Relaxed point defects in Ce2Hf5N9 (C2/m)

Each is one defect in a periodic cell, named by the atoms that it adds and removes. Nearby atoms may have rearranged, and its site needn't be the most stable one. Unless it was free, the lattice is the bulk crystal's, which may come from another functional.

One N vacancy (Ce10Hf25N44, net moment 1.2 μB), relaxed in r2SCAN:
79
Lattice="-5.298 8.007 -0.0466 -5.298 -8.007 -0.0466 7.6693 0 12.1151" pbc="T T T"
N -5.307 -4.803 -0.038
N -5.295 -1.586 -0.023
N -5.295 1.586 -0.023
N -5.307 4.803 -0.038
Hf -3.807 0 0.494
Hf -3.902 -6.408 0.666
Hf -3.902 -3.19 0.672
Hf -3.902 3.19 0.672
Hf -3.902 6.408 0.666
N -7.782 0 1.143
N -2.47 -4.822 1.205
N -2.498 -1.569 1.177
N -2.498 1.569 1.177
N -2.47 4.822 1.205
N -4.843 -3.152 2.622
Ce -1.206 -3.205 2.614
Ce -6.563 -1.595 2.557
Ce -1.211 0 2.6
Ce -6.563 1.595 2.557
N -4.843 3.152 2.622
Ce -1.206 3.205 2.614
N 0.469 -1.601 2.67
N 0.469 1.601 2.67
N -2.521 -4.814 4.122
N -2.54 -1.575 4.137
N -7.823 0 4.086
N -2.54 1.575 4.137
N -2.521 4.814 4.122
Hf -3.958 -3.193 4.469
Hf 1.349 -1.597 4.525
Hf 1.349 1.597 4.525
Hf -3.958 3.193 4.469
Hf -3.834 0 4.713
N -0.04 -3.202 5.333
N -5.323 -1.588 5.286
N -5.323 1.588 5.286
N -0.04 3.202 5.333
N -0.025 0 5.355
Hf -1.478 -4.812 6.002
Hf -1.43 -1.637 6.012
Hf -6.757 0 5.957
Hf -1.43 1.637 6.012
Hf -1.478 4.812 6.002
N -2.934 0 6.618
N -2.899 -3.211 6.672
N 2.401 -1.604 6.725
N 2.401 1.604 6.725
N -2.899 3.211 6.672
Hf 1.024 -3.203 7.542
Hf -4.294 -1.622 7.517
Hf 1.013 0 7.535
Hf -4.294 1.622 7.517
Hf 1.024 3.203 7.542
N -0.404 -4.81 7.873
N -0.42 -1.599 7.88
N 4.887 0 7.932
N -0.42 1.599 7.88
N -0.404 4.81 7.873
Ce -1.71 -3.207 9.405
N 1.89 -3.199 9.399
N -3.392 -1.593 9.353
Ce 3.561 -1.608 9.424
Ce -1.698 0 9.438
N 1.895 0 9.396
N -3.392 1.593 9.353
Ce 3.561 1.608 9.424
Ce -1.71 3.207 9.405
N 1.89 3.199 9.399
N -0.45 -4.795 10.845
N -0.452 -1.598 10.838
N -0.452 1.598 10.838
N -0.45 4.795 10.845
N 4.842 0 10.859
Hf 0.993 -6.374 11.336
Hf 0.993 6.374 11.336
Hf 0.954 -3.198 11.355
Hf 0.972 0 11.364
Hf 0.954 3.198 11.355
N -2.924 0 12.011
